Relaxed structures: CdTe/Cd0.1875Mg0.8125Te on Hg0.5Mg0.5Te(001)

Each layer is strained to the substrate's lattice, and an alloy is one quasirandom cell.

Bulk Cd0.1875Mg0.8125Te, strained in its (001) plane (3 Cd, 13 Mg and 16 Te atoms), relaxed in r2SCAN+rVV10:
32
Lattice="9.1853 0 0 0 9.1853 0 0 0 12.8777" pbc="T T T"
Cd 0 0 0.802
Mg 4.592 0 0.795
Mg 4.591 4.592 0.802
Mg 9.184 4.593 0.81
Te 2.325 0 2.431
Te 6.861 0 2.43
Te 2.296 4.592 2.412
Te 6.886 4.592 2.411
Mg 2.302 2.298 4.023
Mg 6.885 2.299 4.022
Mg 2.302 6.886 4.022
Mg 6.885 6.886 4.022
Te 0.001 2.295 5.597
Te 4.594 2.298 5.632
Te 0.001 6.89 5.597
Te 4.594 6.889 5.632
Mg 4.593 0.001 7.232
Mg 4.593 4.593 7.233
Cd 0.001 0 7.258
Cd 0.001 4.593 7.256
Te 2.328 0 8.876
Te 6.858 0 8.876
Te 2.328 4.593 8.873
Te 6.858 4.593 8.873
Mg 2.3 2.297 10.468
Mg 6.885 2.297 10.468
Mg 2.3 6.889 10.468
Mg 6.885 6.889 10.468
Te 0 2.325 12.05
Te 4.592 2.297 12.077
Te 0 6.861 12.051
Te 4.592 6.888 12.077

A superlattice of the two layers (28 Cd, 20 Mg and 48 Te atoms), relaxed in r2SCAN:
96
Lattice="9.1853 0 0 0 9.1853 0 0 0 39.0333" pbc="T T T"
Cd 0 0 0.782
Cd 4.593 0 0.781
Cd 0 4.593 0.784
Cd 4.593 4.593 0.788
Te 2.296 0 2.433
Te 6.889 0 2.434
Te 2.295 4.593 2.437
Te 6.89 4.593 2.437
Cd 2.296 2.296 4.085
Cd 6.89 2.296 4.085
Cd 2.295 6.89 4.086
Cd 6.89 6.89 4.086
Te 0 2.296 5.737
Te 4.593 2.296 5.736
Te 0 6.889 5.737
Te 4.593 6.889 5.736
Cd 0 0 7.388
Cd 4.593 0 7.387
Cd 0 4.593 7.388
Cd 4.593 4.593 7.387
Te 2.296 0 9.037
Te 6.889 0 9.037
Te 2.296 4.593 9.038
Te 6.889 4.593 9.038
Cd 2.296 2.296 10.689
Cd 6.889 2.296 10.689
Cd 2.296 6.89 10.689
Cd 6.889 6.89 10.689
Te 0 2.295 12.34
Te 4.593 2.294 12.339
Te 0 6.89 12.34
Te 4.593 6.891 12.339
Cd 0 0 13.995
Cd 4.593 0 13.994
Cd 0 4.593 13.99
Cd 4.593 4.593 13.986
Te 2.296 0 15.646
Te 6.889 0 15.646
Te 2.299 4.593 15.638
Te 6.887 4.593 15.638
Cd 2.302 2.299 17.294
Cd 6.883 2.299 17.294
Cd 2.302 6.887 17.294
Cd 6.883 6.887 17.294
Te 0 2.329 18.943
Te 0 6.857 18.943
Te 4.593 2.298 18.961
Te 4.593 6.887 18.961
Mg 4.593 0 20.535
Mg 4.592 4.592 20.544
Cd 0 0 20.556
Mg -0.001 4.593 20.566
Te 2.303 4.593 22.146
Te 6.882 4.593 22.146
Te 2.335 0 22.174
Te 6.851 0 22.174
Mg 2.312 2.303 23.75
Mg 6.873 2.303 23.75
Mg 2.312 6.882 23.75
Mg 6.873 6.882 23.75
Te 0 2.297 25.309
Te 0 6.889 25.309
Te 4.593 2.299 25.364
Te 4.593 6.887 25.364
Cd 0 0 26.976
Mg 4.593 0 26.953
Cd 0 4.593 26.976
Mg 4.593 4.593 26.955
Te 2.332 0 28.595
Te 6.854 0 28.595
Te 2.333 4.593 28.592
Te 6.853 4.593 28.592
Mg 2.306 2.297 30.18
Mg 6.879 2.297 30.18
Mg 2.306 6.888 30.18
Mg 6.879 6.888 30.18
Te 0 2.329 31.751
Te 4.593 2.298 31.788
Te 0 6.856 31.751
Te 4.593 6.887 31.788
Cd 0 0 33.377
Mg 4.593 0 33.374
Mg 0 4.593 33.387
Mg 4.592 4.592 33.384
Te 2.327 0 35.004
Te 6.858 0 35.004
Te 2.296 4.593 34.977
Te 6.889 4.593 34.977
Mg 2.297 2.304 36.578
Mg 6.889 2.304 36.578
Mg 2.297 6.881 36.578
Mg 6.889 6.881 36.578
Te 0 2.297 38.156
Te 4.593 2.3 38.158
Te 0 6.888 38.156
Te 4.593 6.886 38.158
